Relaxed structures from a DFT study of Al(N(CH3)2)F2 adsorbed on Al/Ni-terminated NiAl(110)

They can include metastable forms and reference structures, such as a clean host or a free molecule. Learned potentials proposed many of the starting structures, and made any amorphous part.

A slab (Al33C2F2H6NNi32), relaxed in rev-vdW-DF2 with the first 32 atoms held:
76
Lattice="9.9787 0 0 -3.3262 9.408 0 0 0 25" pbc="T T F"
Ni 0 0 6
Al 2.495 0 6
Ni 4.989 0 6
Al 7.484 0 6
Al -0.832 2.352 6
Ni 1.663 2.352 6
Al 4.158 2.352 6
Ni 6.652 2.352 6
Ni -1.663 4.704 6
Al 0.832 4.704 6
Ni 3.326 4.704 6
Al 5.821 4.704 6
Al -2.495 7.056 6
Ni 0 7.056 6
Al 2.495 7.056 6
Ni 4.989 7.056 6
Al 0.832 1.176 8.037
Ni 3.326 1.176 8.037
Al 5.821 1.176 8.037
Ni 8.316 1.176 8.037
Ni 0 3.528 8.037
Al 2.495 3.528 8.037
Ni 4.989 3.528 8.037
Al 7.484 3.528 8.037
Al -0.832 5.88 8.037
Ni 1.663 5.88 8.037
Al 4.158 5.88 8.037
Ni 6.653 5.88 8.037
Ni -1.663 8.232 8.037
Al 0.832 8.232 8.037
Ni 3.326 8.232 8.037
Al 5.821 8.232 8.037
Ni 4.985 0.001 10.025
Ni 6.663 2.342 10.035
Al -0.825 2.363 10.049
Al 4.158 2.355 10.04
Al 0.834 4.714 10.04
Ni 3.329 4.702 10.017
Al 5.817 4.7 10.041
Ni 8.312 4.711 10.023
Al 2.485 7.05 10.041
Ni -0.005 7.062 10.018
Al 7.477 7.061 10.05
Al 4.153 9.397 10.048
Ni -0.005 0.021 10.126
Al 2.491 0.008 10.053
Ni 1.643 2.339 10.07
Ni 4.989 7.068 10.061
Ni 0.002 3.576 11.947
Ni -1.669 8.243 11.944
Ni 3.281 8.209 11.947
Ni 3.344 1.192 11.959
Ni 8.272 1.208 11.96
Ni 4.989 3.526 11.964
Ni 1.649 5.888 11.971
Ni 6.641 5.854 11.954
Al 2.506 3.547 12.127
Al 5.822 1.175 12.165
Al 7.482 3.526 12.161
Al -0.848 5.902 12.152
Al 4.138 5.862 12.15
Al 0.812 8.24 12.158
Al 5.806 8.18 12.267
Al 0.864 1.215 12.419
Al 8.672 0.785 14.237
F 5.597 8.396 14.164
N 0.574 1.244 14.44
H 0.098 3.323 14.541
H -1.977 8.688 14.74
H 1.769 2.921 15.021
C 0.72 2.578 15.067
C 1.411 0.278 15.193
H 2.467 0.6 15.172
F 7.785 1.187 15.594
H 0.407 2.54 16.124
H 1.08 0.216 16.244

A slab (Al33C2F2H6NNi32), relaxed in rev-vdW-DF2 with the first 32 atoms held:
76
Lattice="9.9787 0 0 -3.3262 9.408 0 0 0 25" pbc="T T F"
Ni 0 0 6
Al 2.495 0 6
Ni 4.989 0 6
Al 7.484 0 6
Al -0.832 2.352 6
Ni 1.663 2.352 6
Al 4.158 2.352 6
Ni 6.652 2.352 6
Ni -1.663 4.704 6
Al 0.832 4.704 6
Ni 3.326 4.704 6
Al 5.821 4.704 6
Al -2.495 7.056 6
Ni 0 7.056 6
Al 2.495 7.056 6
Ni 4.989 7.056 6
Al 0.832 1.176 8.037
Ni 3.326 1.176 8.037
Al 5.821 1.176 8.037
Ni 8.316 1.176 8.037
Ni 0 3.528 8.037
Al 2.495 3.528 8.037
Ni 4.989 3.528 8.037
Al 7.484 3.528 8.037
Al -0.832 5.88 8.037
Ni 1.663 5.88 8.037
Al 4.158 5.88 8.037
Ni 6.653 5.88 8.037
Ni -1.663 8.232 8.037
Al 0.832 8.232 8.037
Ni 3.326 8.232 8.037
Al 5.821 8.232 8.037
Ni 4.992 0.011 10.03
Al 9.136 2.334 10.027
Ni 6.641 2.352 10.024
Al 2.513 7.082 10.015
Ni 4.998 7.06 10.033
Ni -3.322 9.398 10.025
Al 7.488 0.004 10.052
Ni 1.669 2.36 10.056
Al 4.15 2.357 10.054
Ni -1.651 4.717 10.06
Al 0.827 4.694 10.061
Ni 3.307 4.702 10.055
Al 5.819 4.705 10.052
Al -2.488 7.05 10.054
Ni 0.001 7.028 10.062
Al -0.831 9.404 10.053
Ni -0.034 3.477 11.918
Ni 1.694 5.924 11.921
Ni 3.326 1.189 11.975
Ni 8.315 1.174 11.973
Ni 4.967 3.523 11.969
Ni 6.668 5.886 11.975
Ni -1.659 8.202 11.967
Ni 3.341 8.25 11.968
Al 0.832 1.15 12.146
Al 7.459 3.52 12.124
Al 4.167 5.881 12.134
Al 0.833 8.238 12.117
Al 5.818 1.182 12.172
Al 5.83 8.23 12.172
Al 2.478 3.523 12.375
Al -0.824 5.851 12.495
Al 1.51 5.58 14.222
F 2.104 3.861 14.262
N -0.415 5.678 14.5
H -0.66 3.564 14.643
H -0.389 7.79 14.823
H 7.89 4.514 15.144
C -0.984 4.479 15.161
C -0.816 6.881 15.274
H -1.913 6.986 15.272
F 2.27 6.347 15.501
H -0.656 4.428 16.213
H -0.456 6.808 16.312

A slab (Al33C2F2H6NNi32), relaxed in rev-vdW-DF2 with the first 32 atoms held:
76
Lattice="9.9787 0 0 -3.3262 9.408 0 0 0 25" pbc="T T F"
Ni 0 0 6
Al 2.495 0 6
Ni 4.989 0 6
Al 7.484 0 6
Al -0.832 2.352 6
Ni 1.663 2.352 6
Al 4.158 2.352 6
Ni 6.652 2.352 6
Ni -1.663 4.704 6
Al 0.832 4.704 6
Ni 3.326 4.704 6
Al 5.821 4.704 6
Al -2.495 7.056 6
Ni 0 7.056 6
Al 2.495 7.056 6
Ni 4.989 7.056 6
Al 0.832 1.176 8.037
Ni 3.326 1.176 8.037
Al 5.821 1.176 8.037
Ni 8.316 1.176 8.037
Ni 0 3.528 8.037
Al 2.495 3.528 8.037
Ni 4.989 3.528 8.037
Al 7.484 3.528 8.037
Al -0.832 5.88 8.037
Ni 1.663 5.88 8.037
Al 4.158 5.88 8.037
Ni 6.653 5.88 8.037
Ni -1.663 8.232 8.037
Al 0.832 8.232 8.037
Ni 3.326 8.232 8.037
Al 5.821 8.232 8.037
Al 2.507 0.014 10.043
Al 7.486 0.003 10.046
Ni 6.656 2.349 10.025
Al 9.145 2.349 10.046
Ni 1.662 2.362 10.024
Al 4.162 2.363 10.045
Ni 3.322 4.707 10.023
Al 5.812 4.697 10.045
Al 7.475 7.039 10.043
Ni 4.98 7.054 10.024
Ni -3.312 9.398 10.031
Ni -1.663 4.714 10.059
Al 0.824 4.707 10.053
Ni -0.009 7.062 10.099
Al 2.49 7.062 10.053
Ni 1.654 9.404 10.059
Ni 1.655 5.886 11.947
Ni -1.702 8.26 11.935
Ni 3.331 1.22 11.953
Ni 8.316 1.176 11.971
Ni -0.01 3.513 11.964
Ni 4.977 3.537 11.979
Ni 6.613 5.862 11.953
Ni 3.337 8.247 11.964
Al 0.831 1.178 12.152
Al 5.827 1.195 12.156
Al 2.48 3.545 12.163
Al 7.468 3.517 12.156
Al 4.137 5.888 12.163
Al 5.819 8.232 12.152
Al -0.849 5.838 12.302
Al 0.865 8.263 12.302
F -1.016 6.138 14.212
Al -1.234 7.93 14.218
F 0.528 8.32 14.212
H 2.314 0.946 15.725
H 6.535 6.913 15.727
N -2.107 8.548 15.651
H 0.54 1.161 15.789
H 5.74 8.513 15.789
C 1.38 0.509 16.11
C 6.635 7.94 16.111
H 1.422 0.552 17.215
H 6.609 7.888 17.216

A slab (Al33C2F2H6NNi32), relaxed in rev-vdW-DF2 with the first 32 atoms held:
76
Lattice="9.9787 0 0 -3.3262 9.408 0 0 0 25" pbc="T T F"
Ni 0 0 6
Al 2.495 0 6
Ni 4.989 0 6
Al 7.484 0 6
Al -0.832 2.352 6
Ni 1.663 2.352 6
Al 4.158 2.352 6
Ni 6.652 2.352 6
Ni -1.663 4.704 6
Al 0.832 4.704 6
Ni 3.326 4.704 6
Al 5.821 4.704 6
Al -2.495 7.056 6
Ni 0 7.056 6
Al 2.495 7.056 6
Ni 4.989 7.056 6
Al 0.832 1.176 8.037
Ni 3.326 1.176 8.037
Al 5.821 1.176 8.037
Ni 8.316 1.176 8.037
Ni 0 3.528 8.037
Al 2.495 3.528 8.037
Ni 4.989 3.528 8.037
Al 7.484 3.528 8.037
Al -0.832 5.88 8.037
Ni 1.663 5.88 8.037
Al 4.158 5.88 8.037
Ni 6.653 5.88 8.037
Ni -1.663 8.232 8.037
Al 0.832 8.232 8.037
Ni 3.326 8.232 8.037
Al 5.821 8.232 8.037
Ni 4.974 0.005 10.021
Al 7.47 0 10.044
Ni 1.671 2.352 10.008
Al 4.157 2.36 10.044
Ni 6.646 2.351 10.024
Al 9.135 2.355 10.024
Ni 3.327 4.708 10.03
Ni 4.999 7.039 10.018
Al 2.493 7.062 10.03
Ni -1.666 4.742 10.072
Al 0.838 4.703 10.053
Al 5.82 4.699 10.058
Ni -0.023 7.044 10.094
Al -2.473 7.094 10.105
Al -0.854 9.384 10.11
Ni 6.65 9.406 10.061
Ni -0.011 3.486 11.929
Ni 3.35 1.224 11.965
Ni 8.311 1.184 11.957
Ni 4.969 3.519 11.982
Ni 1.695 5.908 11.953
Ni 6.634 5.921 11.998
Ni 3.295 8.23 11.963
Al 0.839 1.221 12.101
Al 7.459 3.528 12.136
Al 5.741 8.226 12.087
Al 0.836 8.256 12.113
Al 5.823 1.177 12.164
Al 2.478 3.545 12.166
Al 4.16 5.882 12.172
Al -0.762 5.799 12.256
Ni -1.719 8.286 12.258
F -1.004 5.728 14.146
Al 7.372 6.585 14.201
N -1.887 8.33 14.411
H 6.13 9.169 14.607
H 0.142 7.76 14.756
H 3.136 0.103 14.921
H 0.807 0.925 14.852
C -2.832 9.283 15.019
C -0.595 8.499 15.101
F 6.493 6.1 15.539
H -2.891 9.118 16.11
H -0.721 8.365 16.192
